Relaxed crystal structures

CaRh2O4 (Pnma), relaxed in r2SCANh:
{"group": "Pnma", "cell": {"a": 9.014, "b": 3.1, "c": 10.745}, "sites": [["Ca", "4c", 0.2352, 0.25, 0.1611], ["Rh", "4c", 0.0528, 0.25, 0.384], ["Rh", "4c", 0.0904, 0.25, 0.9019], ["O", "4c", 0.0876, 0.25, 0.5731], ["O", "4c", 0.3067, 0.25, 0.833], ["O", "4c", 0.382, 0.25, 0.5273], ["O", "4c", 0.4615, 0.25, 0.289]]}

CaCo2O4 (Pnma), relaxed in r2SCAN:
{"group": "Pnma", "cell": {"a": 8.763, "b": 2.899, "c": 10.244}, "sites": [["Ca", "4c", 0.2385, 0.25, 0.1638], ["Co", "4c", 0.056, 0.25, 0.3883], ["Co", "4c", 0.0844, 0.25, 0.9024], ["O", "4c", 0.0804, 0.25, 0.5719], ["O", "4c", 0.3026, 0.25, 0.8453], ["O", "4c", 0.3862, 0.25, 0.5235], ["O", "4c", 0.4681, 0.25, 0.288]]}

BeIn2O4 (Pnma), relaxed in r2SCAN:
{"group": "Pnma", "cell": {"a": 9.934, "b": 3.31, "c": 10.038}, "sites": [["In", "4c", 0.1028, 0.25, 0.1878], ["In", "4c", 0.123, 0.25, 0.5734], ["Be", "4c", 0.1695, 0.25, 0.8769], ["O", "4c", 0.0124, 0.25, 0.3847], ["O", "4c", 0.017, 0.25, 0.8652], ["O", "4c", 0.2406, 0.25, 0.0147], ["O", "4c", 0.2541, 0.25, 0.7461]]}
